Relaxed point defects in AlP (F-43m)

Each is one defect in a periodic cell, named by the atoms that it adds and removes. Nearby atoms may have rearranged, and its site needn't be the most stable one. Unless it was free, the lattice is the bulk crystal's, which may come from another functional.

Fe in place of one Al atom (Al26FeP27, charge -1, atomic moments summing to 3.4 μB), relaxed in r2SCAN:
54
Lattice="-8.2192 0 8.2192 0 8.2192 8.2192 -8.2192 8.2192 0" pbc="T T T"
P -4.11 4.115 4.109
P -6.855 6.855 4.105
P -9.592 9.596 4.104
Al -5.482 5.487 5.477
Al -8.222 8.223 5.474
Al -10.954 10.963 5.481
P -6.847 4.112 6.845
P -9.588 6.851 6.849
P -12.332 9.598 6.844
P -6.846 9.592 6.849
P -4.111 6.853 6.85
P -9.588 12.338 6.851
Al -8.219 5.47 8.22
Al -10.966 8.222 8.215
Al -5.471 8.222 8.225
Al -13.714 10.946 8.238
Al -8.219 10.963 8.22
Al -10.954 13.706 8.238
Fe -8.215 16.424 8.221
P -9.591 4.112 9.594
P -12.328 6.854 9.588
P -6.849 6.851 9.59
P -15.073 9.571 9.575
P -9.592 9.592 9.59
P -4.106 9.599 9.595
P -12.333 12.327 9.589
P -6.851 12.338 9.587
P -9.596 15.083 9.573
Al -13.708 8.239 10.949
Al -16.419 10.939 10.94
Al -8.241 13.717 10.939
Al -10.956 5.487 10.96
Al -8.215 8.222 10.965
Al -10.963 10.963 10.967
Al -5.485 10.963 10.958
Al -13.697 13.691 10.963
Al -10.951 16.421 10.95
P -9.583 6.855 12.333
P -12.327 9.589 12.33
P -6.846 9.595 12.335
P -15.074 12.329 12.328
P -9.581 12.329 12.331
P -12.328 15.066 12.33
Al -10.947 8.238 13.712
Al -8.238 10.938 13.721
Al -13.691 10.962 13.693
Al -16.417 13.716 13.718
Al -10.959 13.69 13.696
Al -13.706 16.42 13.708
P -9.581 9.567 15.087
P -12.322 12.326 15.07
P -15.061 15.08 15.084
Al -10.941 10.944 16.42
Al -13.701 13.706 16.42

Fe in place of one Al atom (Al26FeP27, charge +1, atomic moments summing to 3.5 μB), relaxed in r2SCAN:
54
Lattice="-8.2192 0 8.2192 0 8.2192 8.2192 -8.2192 8.2192 0" pbc="T T T"
Al -5.47 5.462 0.032
Al -2.73 0.048 2.733
Al -5.473 2.731 2.746
Al -2.748 5.481 2.746
Al -5.476 8.218 2.745
Al -8.19 5.462 2.752
P -4.11 4.101 4.109
P -6.846 6.85 4.111
P -9.571 9.592 4.11
Al -5.489 0.048 5.487
Al -2.746 2.731 5.473
Al -8.212 2.754 5.489
Al -10.95 5.494 5.489
Al -5.473 5.481 5.472
Al -0.029 5.464 5.468
Al -8.209 8.218 5.484
Al -2.739 8.217 5.478
P -6.852 4.127 6.85
P -4.111 6.85 6.845
P -6.843 9.594 6.845
P -9.592 12.305 6.845
P -9.586 6.864 6.853
P -12.33 9.591 6.866
Al -10.948 2.755 8.23
Al -5.488 2.757 8.208
Al -8.219 5.496 8.22
Al -2.748 5.465 8.187
Al -10.956 8.217 8.229
Al -5.481 8.217 8.21
Al -8.219 10.944 8.219
Fe -8.215 16.423 8.223
P -9.587 4.128 9.589
P -12.329 6.851 9.592
P -6.851 6.864 9.586
P -15.097 9.559 9.563
P -9.594 9.594 9.593
P -4.109 9.591 9.572
P -12.333 12.334 9.599
P -6.847 12.304 9.593
P -9.563 15.054 9.564
Al -8.226 2.758 10.953
Al -5.486 5.497 10.95
Al -8.229 8.217 10.955
Al -10.959 10.961 10.962
P -9.593 6.849 12.325
P -12.326 9.597 12.331
P -6.867 9.592 12.327
P -15.056 12.334 12.324
P -9.598 12.333 12.336
P -12.328 15.073 12.33
Al -13.694 10.961 13.699
P -9.555 9.553 15.102
P -12.321 12.334 15.061
P -15.095 15.054 15.093

Fe in place of one Al atom (Al26FeP27, charge +3, atomic moments summing to 3.4 μB), relaxed in r2SCAN:
54
Lattice="-8.2192 0 8.2192 0 8.2192 8.2192 -8.2192 8.2192 0" pbc="T T T"
Al -2.744 2.733 0.018
Al -5.462 5.494 0.036
Fe -8.217 8.218 0.003
Al -0.028 2.735 2.745
Al -5.482 2.762 2.739
Al -2.767 0.056 2.764
Al -8.187 5.493 2.76
Al -5.448 8.203 2.771
P -4.106 4.106 4.113
P -6.845 6.85 4.126
P -9.585 9.586 4.125
Al -5.455 0.057 5.452
Al -8.206 2.734 5.473
Al -2.733 2.757 5.484
Al -10.947 5.48 5.492
Al -5.481 5.478 5.482
Al -0.036 5.497 5.464
Al -8.22 8.225 5.497
Al -2.762 8.217 5.456
Al -5.492 10.964 5.492
P -6.853 4.089 6.847
P -4.125 6.855 6.843
P -9.583 6.831 6.857
P -12.312 9.587 6.852
P -6.859 9.585 6.861
P -9.584 12.342 6.853
Al -5.476 2.734 8.187
Al -8.219 5.47 8.219
Al -2.753 5.498 8.178
Al -10.942 8.226 8.218
Al -5.494 8.228 8.223
Al -8.216 10.983 8.222
P -9.589 4.089 9.586
P -12.311 6.848 9.595
P -6.858 6.834 9.58
P -15.078 9.504 9.581
P -9.578 9.585 9.578
P -4.124 9.591 9.587
P -12.325 12.322 9.59
P -6.85 12.342 9.59
P -9.572 15.112 9.582
Al -5.495 5.481 10.943
Al -8.215 8.229 10.944
Al -10.946 10.963 10.947
Al -10.954 5.477 10.959
P -9.593 6.856 12.315
P -12.329 9.607 12.329
P -6.852 9.591 12.316
P -15.066 12.322 12.332
P -9.593 12.322 12.323
P -12.33 15.037 12.328
P -9.569 9.509 15.087
P -12.334 12.321 15.067
P -15.076 15.113 15.086

Fe in place of one Al atom (Al26FeP27, charge -3, atomic moments summing to 2.5 μB), relaxed in r2SCAN:
54
Lattice="-8.2192 0 8.2192 0 8.2192 8.2192 -8.2192 8.2192 0" pbc="T T T"
P -4.11 4.113 4.108
P -6.848 6.855 4.093
P -9.589 9.589 4.109
Al -5.497 5.485 5.484
Al -8.207 8.213 5.472
Al -10.944 10.955 5.49
P -6.844 4.101 6.844
P -4.095 6.843 6.845
P -12.336 9.594 6.847
P -6.842 9.604 6.841
P -9.588 6.855 6.86
P -9.586 12.348 6.856
Fe -8.222 0.009 8.217
Al -8.212 5.458 8.223
Al -10.97 8.216 8.229
Al -5.471 8.215 8.209
Al -8.212 10.969 8.224
Al -13.738 10.925 8.267
Al -10.919 13.726 8.267
P -9.592 4.101 9.597
P -12.345 6.848 9.588
P -6.846 6.86 9.584
P -15.1 9.552 9.56
P -9.593 9.6 9.599
P -4.103 9.589 9.592
P -12.333 12.331 9.577
P -6.849 12.357 9.586
P -9.544 15.101 9.553
Al -13.733 8.26 10.93
Al -16.39 10.921 10.928
Al -5.496 10.956 10.947
Al -8.262 13.727 10.93
Al -10.918 16.394 10.926
Al -10.949 5.485 10.95
Al -8.221 8.214 10.972
Al -10.963 10.97 10.975
Al -13.695 13.69 10.961
P -9.591 6.848 12.344
P -12.326 9.585 12.33
P -6.841 9.589 12.334
P -15.078 12.338 12.313
P -9.582 12.337 12.344
P -12.33 15.091 12.328
Al -10.923 8.254 13.728
Al -8.257 10.923 13.728
Al -13.696 10.97 13.681
Al -16.39 13.723 13.729
Al -10.964 13.693 13.698
Al -13.737 16.392 13.738
P -9.561 9.561 15.095
P -12.324 12.33 15.075
P -15.116 15.101 15.106
Al -10.924 10.927 16.398
Al -13.738 13.729 16.388

Fe in place of one Al atom (Al26FeP27, charge -2, atomic moments summing to 2.6 μB), loosely relaxed in r2SCAN:
54
Lattice="-8.2192 0 8.2192 0 8.2192 8.2192 -8.2192 8.2192 0" pbc="T T T"
Fe 0 0 -0.001
P -4.108 4.116 4.109
P -6.853 6.853 4.101
P -9.593 9.596 4.099
Al -5.483 5.489 5.483
Al -8.222 8.221 5.465
Al -10.955 10.955 5.484
P -6.845 4.107 6.847
P -9.589 6.848 6.848
P -12.338 9.595 6.846
P -6.846 9.592 6.847
P -9.59 12.338 6.847
P -4.1 6.85 6.853
Al -8.219 5.463 8.222
Al -10.972 8.22 8.217
Al -5.463 8.221 8.222
Al -8.219 10.97 8.219
Al -13.726 10.928 8.259
Al -10.923 13.726 8.262
P -9.546 15.109 9.549
P -9.593 4.104 9.594
P -12.338 6.853 9.585
P -6.846 6.85 9.59
P -15.106 9.555 9.553
P -9.591 9.592 9.594
P -4.099 9.595 9.595
P -12.33 12.332 9.582
P -6.849 12.338 9.59
Al -13.73 8.258 10.927
Al -16.398 10.929 10.932
Al -8.262 13.726 10.926
Al -10.928 16.395 10.931
Al -10.954 5.491 10.955
Al -8.216 8.219 10.975
Al -10.97 10.966 10.972
Al -5.483 10.957 10.956
Al -13.69 13.687 10.968
P -9.586 6.851 12.34
P -12.329 9.579 12.329
P -6.844 9.594 12.339
P -15.074 12.332 12.329
P -9.581 12.331 12.331
P -12.329 15.075 12.328
Al -10.928 8.257 13.732
Al -8.255 10.929 13.727
Al -13.686 10.966 13.688
Al -16.395 13.726 13.734
Al -10.966 13.686 13.691
Al -13.726 16.395 13.729
P -9.553 9.557 15.103
P -12.327 12.331 15.076
P -15.109 15.11 15.11
Al -10.931 10.928 16.401
Al -13.732 13.727 16.396

Fe in place of one Al atom (Al26FeP27, atomic moments summing to 4.1 μB), relaxed in r2SCAN:
54
Lattice="-8.2192 0 8.2192 0 8.2192 8.2192 -8.2192 8.2192 0" pbc="T T T"
Al -2.733 2.734 0.009
Al -5.473 5.477 0.003
Al -2.741 0.009 2.741
Al -5.48 2.747 2.74
Al -0.006 2.736 2.735
Al -8.219 5.477 2.745
Al -2.741 5.485 2.742
Al -5.481 8.22 2.738
P -4.11 4.116 4.109
P -6.852 6.856 4.11
P -9.591 9.594 4.113
Al -5.478 0.009 5.478
Al -8.213 2.734 5.487
Al -2.739 2.747 5.479
Al -10.956 5.477 5.483
Al -5.478 5.485 5.477
Al -0.001 5.477 5.476
Al -8.22 8.221 5.481
Al -2.735 8.219 5.484
P -6.848 4.12 6.848
P -9.589 6.853 6.85
P -12.324 9.594 6.846
P -6.848 9.593 6.849
P -4.112 6.855 6.851
P -9.586 12.333 6.851
Al -5.484 2.736 8.21
Al -8.219 5.482 8.22
Al -2.744 5.477 8.215
Al -10.957 8.221 8.218
Al -5.48 8.221 8.221
Al -8.219 10.957 8.22
Fe -8.216 16.422 8.222
P -9.59 4.119 9.591
P -12.326 6.856 9.587
P -6.849 6.853 9.589
P -15.083 9.58 9.573
P -9.59 9.592 9.59
P -4.114 9.594 9.592
P -12.334 12.326 9.591
P -6.852 12.333 9.587
P -9.589 15.073 9.588
Al -5.481 5.478 10.957
Al -8.218 8.22 10.958
Al -10.96 10.957 10.962
P -9.586 6.855 12.327
P -12.327 9.591 12.33
P -6.847 9.594 12.325
P -15.065 12.325 12.324
P -9.591 12.325 12.336
P -12.328 15.065 12.33
Al -13.695 10.956 13.698
P -9.57 9.575 15.089
P -12.321 12.325 15.068
P -15.068 15.073 15.07

Fe in place of one Al atom (Al26FeP27, charge +2, atomic moments summing to 2.9 μB), relaxed in r2SCAN:
54
Lattice="-8.2192 0 8.2192 0 8.2192 8.2192 -8.2192 8.2192 0" pbc="T T T"
Al -2.743 2.731 0.019
Al -5.459 5.489 0.039
Al -0.029 2.735 2.742
Al -5.484 2.754 2.737
Al -2.738 5.467 2.742
Al -2.765 0.067 2.763
Al -8.184 5.489 2.763
Al -5.443 8.191 2.774
P -4.107 4.104 4.113
P -6.843 6.855 4.127
P -9.576 9.589 4.127
Al -5.458 0.066 5.453
Al -8.205 2.732 5.476
Al -2.732 2.751 5.484
Al -10.943 5.485 5.495
Al -5.48 5.468 5.478
Al -0.039 5.494 5.462
Al -8.212 8.215 5.503
Al -2.766 8.202 5.454
Al -5.487 10.957 5.491
P -6.856 4.095 6.849
P -4.128 6.857 6.842
P -9.581 6.845 6.86
P -12.31 9.59 6.859
P -6.855 9.601 6.856
P -9.583 12.342 6.854
Al -5.478 2.733 8.186
Al -8.219 5.47 8.219
Al -2.755 5.495 8.174
Al -10.937 8.217 8.227
Al -5.5 8.218 8.215
Al -8.214 10.969 8.223
Fe -8.217 16.431 8.221
P -9.588 4.096 9.583
P -6.861 6.847 9.577
P -12.307 6.852 9.595
P -15.079 9.497 9.58
P -9.582 9.602 9.583
P -4.127 9.592 9.579
P -12.329 12.328 9.593
P -6.851 12.346 9.59
P -9.577 15.112 9.586
Al -5.498 5.487 10.94
Al -8.224 8.219 10.938
Al -10.949 10.956 10.951
P -9.594 6.858 12.312
P -12.329 9.611 12.33
P -6.861 9.594 12.313
P -15.063 12.328 12.329
P -9.595 12.329 12.327
P -12.33 15.048 12.327
P -9.568 9.502 15.089
P -12.327 12.33 15.064
P -15.071 15.112 15.081

Co in place of one Al atom (Al26CoP27, atomic moments summing to 1.8 μB), loosely relaxed in r2SCAN:
54
Lattice="-8.2192 0 8.2192 0 8.2192 8.2192 -8.2192 8.2192 0" pbc="T T T"
Al -5.493 5.475 0.022
Al -2.698 0.027 2.703
Al -5.47 2.723 2.747
Al -8.197 5.473 2.734
Al -2.746 5.481 2.741
P -4.11 4.104 4.109
P -6.841 6.85 4.107
P -9.572 9.593 4.105
Al -5.521 0.026 5.516
Al -8.232 2.741 5.501
Al -2.75 2.723 5.472
Al -10.958 5.491 5.482
Al -5.475 5.481 5.477
Al -0.023 5.474 5.486
Al -8.209 8.214 5.476
P -4.102 6.851 6.841
P -6.841 9.591 6.843
P -9.595 12.299 6.841
P -6.852 4.124 6.85
P -9.589 6.863 6.85
P -12.338 9.59 6.865
Al -10.933 2.74 8.208
Al -5.502 2.743 8.228
Al -8.219 5.491 8.22
Al -2.725 5.477 8.196
Co -16.433 8.22 8.223
Al -10.965 8.214 8.229
Al -5.472 8.214 8.21
Al -8.219 10.941 8.219
P -15.121 9.54 9.541
P -9.499 15.079 9.507
P -9.586 4.124 9.588
P -12.338 6.852 9.596
P -6.847 6.864 9.589
P -9.597 9.59 9.596
P -4.101 9.591 9.573
P -12.327 12.342 9.594
P -6.844 12.299 9.595
Al -8.206 2.744 10.94
Al -13.714 8.239 10.947
Al -5.478 5.492 10.959
Al -8.229 8.213 10.963
Al -10.963 10.963 10.966
P -9.599 6.85 12.331
P -12.327 9.593 12.33
P -6.867 9.593 12.333
P -15.06 12.341 12.33
P -9.594 12.341 12.33
P -12.328 15.089 12.33
Al -10.939 8.24 13.715
Al -13.69 10.963 13.695
P -9.53 9.536 15.122
P -12.328 12.341 15.066
P -15.158 15.078 15.15

Co in place of one Al atom (Al26CoP27, charge +2), relaxed in r2SCAN:
54
Lattice="-8.2192 0 8.2192 0 8.2192 8.2192 -8.2192 8.2192 0" pbc="T T T"
Al -5.466 5.474 0.049
Al -2.734 2.739 0.06
Al -0.056 2.741 2.736
Al -5.477 2.76 2.743
Al -2.747 5.489 2.747
Al -5.481 8.191 2.736
Al -2.754 0.061 2.754
Al -8.176 5.475 2.753
P -4.111 4.123 4.11
P -6.854 6.864 4.115
P -9.585 9.588 4.13
Al -5.465 0.06 5.465
Al -8.165 2.736 5.487
Al -2.742 2.76 5.474
Al -10.942 5.476 5.495
Al -5.475 5.49 5.471
Al -0.047 5.475 5.467
Al -8.216 8.217 5.5
Al -2.734 8.189 5.486
Al -5.482 10.946 5.485
P -6.85 9.594 6.849
P -6.851 4.13 6.85
P -9.588 6.853 6.851
P -4.121 6.864 6.853
P -12.306 9.589 6.851
P -9.581 12.323 6.857
Al -5.481 2.741 8.159
Al -8.218 5.499 8.219
Al -2.753 5.476 8.168
Al -10.938 8.219 8.222
Al -5.5 8.22 8.218
Al -8.217 10.944 8.221
Co -8.214 16.389 8.224
P -15.191 9.486 9.465
P -9.516 15.163 9.512
P -9.586 4.133 9.587
P -12.319 6.863 9.584
P -6.851 6.853 9.589
P -9.588 9.595 9.588
P -4.13 9.589 9.587
P -12.332 12.318 9.597
P -6.857 12.326 9.583
Al -5.493 5.48 10.945
Al -8.22 8.221 10.939
Al -10.953 10.944 10.958
P -9.584 6.863 12.32
P -12.328 9.593 12.331
P -6.851 9.59 12.31
P -15.06 12.319 12.324
P -9.593 12.316 12.336
P -12.327 15.046 12.33
P -12.321 12.318 15.063
P -15.144 15.162 15.144
P -9.462 9.478 15.2

Co in place of one Al atom (Al26CoP27, charge -2, atomic moments summing to 1.8 μB), loosely relaxed in r2SCAN:
54
Lattice="-8.2192 0 8.2192 0 8.2192 8.2192 -8.2192 8.2192 0" pbc="T T T"
P -4.107 4.106 4.11
P -6.848 6.845 4.108
P -9.592 9.587 4.104
Al -5.483 5.474 5.488
Al -8.216 8.217 5.471
Al -10.952 10.954 5.487
P -12.334 9.587 6.847
P -6.846 9.596 6.85
P -9.589 12.341 6.849
P -6.848 4.09 6.85
P -9.586 6.844 6.851
P -4.104 6.846 6.852
Co -8.236 0.098 8.205
Al -8.219 5.453 8.22
Al -10.968 8.215 8.221
Al -5.468 8.217 8.22
Al -8.218 10.976 8.222
Al -13.721 10.917 8.263
Al -10.913 13.743 8.264
P -9.503 15.143 9.512
P -9.588 4.088 9.592
P -12.331 6.847 9.592
P -6.85 6.843 9.587
P -15.098 9.527 9.56
P -9.591 9.595 9.592
P -4.101 9.587 9.594
P -12.325 12.335 9.583
P -6.845 12.342 9.592
Al -13.724 8.249 10.936
Al -16.393 10.916 10.937
Al -8.259 13.742 10.916
Al -10.915 16.388 10.919
Al -10.95 5.475 10.954
Al -8.218 8.216 10.968
Al -10.969 10.965 10.973
Al -5.484 10.953 10.954
Al -13.69 13.686 10.967
P -9.586 6.847 12.333
P -12.328 9.577 12.327
P -6.845 9.586 12.336
P -15.073 12.335 12.333
P -9.582 12.339 12.325
P -12.329 15.073 12.329
Al -10.937 8.248 13.72
Al -8.259 10.925 13.716
Al -13.684 10.964 13.687
Al -16.393 13.743 13.744
Al -10.966 13.685 13.693
Al -13.739 16.389 13.743
P -9.575 9.551 15.08
P -12.335 12.338 15.076
P -15.147 15.145 15.153
Al -10.941 10.925 16.398
Al -13.741 13.745 16.398

Co in place of one Al atom (Al26CoP27, charge -4), loosely relaxed in r2SCAN:
54
Lattice="-8.2192 0 8.2192 0 8.2192 8.2192 -8.2192 8.2192 0" pbc="T T T"
P -4.116 4.115 4.102
P -6.861 6.846 4.086
P -9.602 9.584 4.089
Al -5.505 5.478 5.486
Al -8.225 8.211 5.454
Al -10.962 10.948 5.48
P -6.863 4.079 6.843
P -9.602 6.835 6.835
P -4.098 6.841 6.84
P -12.352 9.583 6.839
P -6.849 9.598 6.833
P -9.604 12.347 6.837
Al -8.228 5.446 8.214
Al -10.985 8.21 8.214
Al -5.464 8.21 8.205
Co -0.009 8.215 8.209
Al -8.23 10.98 8.208
Al -13.775 10.876 8.293
Al -10.902 13.753 8.283
P -15.19 9.456 9.471
P -9.491 15.164 9.484
P -9.598 4.077 9.578
P -12.355 6.847 9.577
P -6.857 6.845 9.584
P -9.607 9.599 9.589
P -4.107 9.586 9.585
P -12.347 12.327 9.566
P -6.857 12.343 9.582
Al -10.953 5.48 10.933
Al -13.774 8.293 10.885
Al -16.366 10.875 10.885
Al -5.495 10.953 10.945
Al -8.294 13.752 10.889
Al -10.91 16.365 10.894
Al -8.238 8.208 10.974
Al -10.993 10.967 10.979
Al -13.699 13.669 10.96
P -9.601 6.841 12.342
P -12.337 9.562 12.322
P -6.858 9.585 12.329
P -15.092 12.327 12.311
P -9.582 12.325 12.328
P -12.343 15.068 12.316
Al -13.681 10.967 13.666
Al -10.981 13.666 13.676
Al -13.768 16.366 13.745
Al -10.896 8.297 13.763
Al -8.313 10.873 13.758
Al -16.377 13.754 13.756
P -12.33 12.325 15.076
P -9.478 9.455 15.177
P -15.177 15.165 15.164
Al -10.901 10.873 16.344
Al -13.771 13.751 16.362

Co in place of one Al atom (Al26CoP27, charge -3, atomic moments summing to 1.7 μB), loosely relaxed in r2SCAN:
54
Lattice="-8.2192 0 8.2192 0 8.2192 8.2192 -8.2192 8.2192 0" pbc="T T T"
P -4.11 4.109 4.116
P -6.848 6.848 4.096
P -9.599 9.596 4.101
Al -5.482 5.477 5.485
Al -8.226 8.214 5.458
Al -10.945 10.955 5.49
P -6.849 4.092 6.845
P -9.583 6.854 6.846
P -6.85 9.592 6.845
P -9.586 12.354 6.845
P -4.096 6.85 6.854
P -12.33 9.58 6.853
Co -8.253 0.094 8.202
Al -8.229 5.46 8.22
Al -10.955 8.205 8.232
Al -5.462 8.215 8.221
Al -8.229 10.972 8.219
Al -13.718 10.915 8.266
Al -10.913 13.732 8.274
P -9.524 15.129 9.534
P -9.582 4.1 9.594
P -12.335 6.849 9.602
P -6.846 6.848 9.581
P -15.09 9.54 9.564
P -9.586 9.6 9.589
P -4.1 9.592 9.6
P -12.321 12.325 9.59
P -6.847 12.347 9.584
Al -13.723 8.255 10.937
Al -16.401 10.911 10.931
Al -8.272 13.734 10.92
Al -10.917 16.386 10.925
Al -10.942 5.474 10.956
Al -8.233 8.208 10.964
Al -10.956 10.951 10.982
Al -5.485 10.957 10.952
Al -13.686 13.688 10.963
P -9.588 6.851 12.335
P -12.334 9.58 12.34
P -6.843 9.581 12.327
P -15.078 12.337 12.321
P -9.58 12.341 12.329
P -12.331 15.077 12.337
Al -10.926 8.249 13.714
Al -8.264 10.921 13.703
Al -13.689 10.962 13.688
Al -16.397 13.741 13.734
Al -10.956 13.685 13.696
Al -13.739 16.383 13.742
P -9.587 9.576 15.064
P -12.329 12.333 15.083
P -15.134 15.127 15.142
Al -10.928 10.926 16.408
Al -13.733 13.739 16.4

Co in place of one Al atom (Al26CoP27, charge -1, atomic moments summing to 2.5 μB), loosely relaxed in r2SCAN:
54
Lattice="-8.2192 0 8.2192 0 8.2192 8.2192 -8.2192 8.2192 0" pbc="T T T"
Al -5.481 2.746 2.738
P -4.11 4.121 4.109
P -6.85 6.854 4.103
P -9.592 9.595 4.109
Al -2.738 2.746 5.481
Al -5.483 5.488 5.481
Al -8.219 8.22 5.473
P -6.847 4.113 6.848
P -9.59 6.853 6.848
P -4.105 6.853 6.85
P -12.329 9.595 6.845
P -6.849 9.594 6.849
P -9.589 12.338 6.849
Al -8.219 5.474 8.22
Al -10.965 8.22 8.22
Al -5.472 8.22 8.22
Al -13.721 10.936 8.235
Al -8.219 10.967 8.22
Al -10.943 13.715 8.238
Co -8.216 16.42 8.222
P -15.109 9.552 9.549
P -9.59 4.113 9.591
P -12.333 6.854 9.588
P -6.848 6.852 9.591
P -9.589 9.593 9.59
P -4.109 9.595 9.593
P -12.332 12.326 9.586
P -6.85 12.339 9.589
P -9.557 15.101 9.557
Al -13.719 8.244 10.938
Al -16.421 10.936 10.936
Al -8.24 13.714 10.945
Al -10.941 16.424 10.941
Al -10.956 5.488 10.956
Al -8.218 8.219 10.967
Al -10.964 10.961 10.967
Al -13.695 13.69 10.963
P -9.588 6.853 12.334
P -12.327 9.586 12.33
P -6.845 9.595 12.33
P -15.071 12.326 12.325
P -9.585 12.325 12.334
P -12.328 15.071 12.329
Al -10.936 8.243 13.722
Al -8.236 10.934 13.724
Al -13.691 10.961 13.693
Al -16.418 13.715 13.714
Al -10.96 13.69 13.697
Al -13.716 16.424 13.717
P -9.545 9.548 15.113
P -12.323 12.325 15.073
P -15.099 15.101 15.101
Al -10.934 10.935 16.423
Al -13.712 13.714 16.419

Co in place of one Al atom (Al26CoP27, charge +1, atomic moments summing to 0.9 μB), loosely relaxed in r2SCAN:
54
Lattice="-8.2192 0 8.2192 0 8.2192 8.2192 -8.2192 8.2192 0" pbc="T T T"
Al -5.483 5.504 0.042
Al -2.74 0.054 2.743
Al -5.483 2.749 2.74
Al -8.191 5.503 2.747
Al -2.737 5.451 2.741
Al -8.237 10.93 2.742
Al -5.457 8.193 2.771
P -4.112 4.101 4.117
P -6.841 6.848 4.138
P -9.582 9.584 4.137
Al -5.487 0.055 5.485
Al -2.737 2.75 5.487
Al -10.956 5.478 5.491
Al -5.485 5.455 5.491
Al -0.039 5.508 5.484
Al -8.214 8.208 5.505
Al -2.764 8.205 5.461
Al -5.487 10.96 5.49
P -4.132 6.855 6.844
P -6.862 4.083 6.858
P -9.587 6.839 6.86
P -12.308 9.584 6.86
P -6.856 9.599 6.858
P -9.586 12.337 6.858
Co -8.221 0.029 8.224
Al -8.221 5.463 8.223
Al -2.737 5.508 8.185
Al -10.941 8.209 8.232
Al -5.502 8.211 8.218
Al -13.707 10.927 8.203
Al -2.739 10.93 8.23
Al -8.219 10.963 8.228
P -9.502 15.166 9.515
P -9.584 4.083 9.584
P -12.307 6.849 9.605
P -6.86 6.84 9.587
P -15.114 9.445 9.555
P -9.589 9.599 9.591
P -4.131 9.585 9.583
P -12.329 12.333 9.591
P -6.854 12.338 9.595
Al -8.227 8.212 10.944
Al -5.49 5.479 10.955
Al -10.955 10.962 10.958
P -9.604 6.853 12.31
P -12.333 9.611 12.33
P -6.861 9.589 12.311
P -15.071 12.335 12.338
P -9.593 12.337 12.328
P -12.334 15.063 12.333
Al -8.219 10.93 13.704
P -9.548 9.457 15.114
P -12.338 12.337 15.073
P -15.151 15.164 15.16

Mn in place of one Al atom (Al26MnP27, charge +4, atomic moments summing to 2.4 μB), relaxed in r2SCAN:
54
Lattice="-8.2192 0 8.2192 0 8.2192 8.2192 -8.2192 8.2192 0" pbc="T T T"
Al -5.456 5.464 0.04
Al -2.741 2.752 0.06
Al -5.473 2.765 2.746
Al -0.056 2.751 2.745
Al -2.763 0.041 2.761
Al -8.185 5.466 2.759
P -4.109 4.128 4.11
P -6.857 6.856 4.102
P -9.601 9.586 4.12
Al -5.455 0.041 5.459
Al -8.164 2.75 5.478
Al -2.746 2.761 5.474
Al -10.952 5.47 5.483
Al -5.479 5.516 5.477
Al -0.04 5.463 5.461
Al -8.234 8.239 5.484
Al -5.488 10.96 5.487
P -6.844 4.127 6.843
P -9.595 6.824 6.845
P -12.316 9.586 6.839
P -9.588 12.317 6.849
P -4.108 6.86 6.853
P -6.859 9.564 6.856
Al -5.474 2.753 8.16
Al -8.217 5.503 8.22
Al -2.763 5.463 8.173
Al -10.951 8.24 8.206
Al -5.487 8.24 8.234
Al -8.218 10.977 8.219
Mn -8.213 16.397 8.224
P -15.119 9.571 9.534
P -9.592 4.129 9.596
P -6.843 6.826 9.595
P -12.331 6.855 9.585
P -9.58 9.564 9.582
P -4.122 9.587 9.6
P -12.329 12.303 9.589
P -6.852 12.32 9.59
P -9.577 15.087 9.565
Al -10.958 5.516 10.963
Al -13.698 8.225 10.958
Al -8.202 8.24 10.954
Al -10.949 10.959 10.953
Al -13.704 13.688 10.956
P -9.581 6.859 12.334
P -12.328 9.582 12.331
P -6.837 9.587 12.32
P -15.07 12.303 12.328
P -9.587 12.3 12.333
P -12.328 15.038 12.328
Al -10.955 8.224 13.703
P -9.532 9.561 15.131
P -12.325 12.299 15.07
P -15.084 15.086 15.087

Mn in place of one Al atom (Al26MnP27, charge +2, atomic moments summing to 2.4 μB), relaxed in r2SCAN:
54
Lattice="-8.2192 0 8.2192 0 8.2192 8.2192 -8.2192 8.2192 0" pbc="T T T"
Al -5.455 5.462 0.047
Al -2.741 2.748 0.055
Al -5.476 2.751 2.743
Al -0.052 2.75 2.744
Al -2.764 0.061 2.766
Al -8.177 5.462 2.762
Al -5.471 8.192 2.75
P -4.109 4.124 4.108
P -6.854 6.861 4.114
P -9.585 9.594 4.127
Al -5.455 0.06 5.453
Al -8.168 2.747 5.479
Al -2.745 2.752 5.477
Al -10.942 5.477 5.495
Al -5.475 5.49 5.474
Al -0.044 5.463 5.456
Al -8.216 8.221 5.496
Al -2.748 8.192 5.473
Al -5.481 10.944 5.485
P -6.852 4.133 6.848
P -9.587 6.854 6.849
P -4.117 6.862 6.852
P -12.313 9.591 6.854
P -6.85 9.596 6.85
P -9.584 12.323 6.851
Al -5.475 2.754 8.161
Al -8.219 5.497 8.221
Al -2.763 5.461 8.17
Al -10.94 8.22 8.221
Al -5.496 8.222 8.218
Al -8.219 10.947 8.221
Mn -8.214 16.382 8.223
P -15.119 9.557 9.533
P -9.588 4.13 9.59
P -12.323 6.864 9.586
P -6.849 6.854 9.587
P -9.588 9.595 9.589
P -4.124 9.593 9.586
P -12.334 12.318 9.597
P -6.853 12.325 9.587
P -9.591 15.092 9.584
Al -5.495 5.48 10.946
Al -8.22 8.22 10.942
Al -10.962 5.492 10.963
Al -10.951 10.946 10.958
P -9.585 6.864 12.324
P -12.327 9.594 12.328
P -6.854 9.593 12.313
P -15.062 12.316 12.325
P -9.59 12.318 12.337
P -12.327 15.048 12.33
P -9.532 9.547 15.129
P -12.322 12.318 15.065
P -15.069 15.092 15.07
